Relaxed surfaces of In3Te2 (P-3m1)

Miller indices refer to the conventional cell with roughly a = 4.2 Å, c = 10.6 Å. A slab's termination, or an adsorbate's site, needn't be the most stable one. Unless it was free, the lattice is the bulk crystal's, which may come from another functional.

A (0001) slab (In3Te2), relaxed in RPBE:
5
Lattice="4.2537 0 0 -2.1269 3.6838 0 0 0 21.5049" pbc="T T F"
Te 0 2.456 6.97
In 2.127 1.228 8.517
In 0 0 10.752
In 0 2.456 12.988
Te 2.127 1.228 14.535
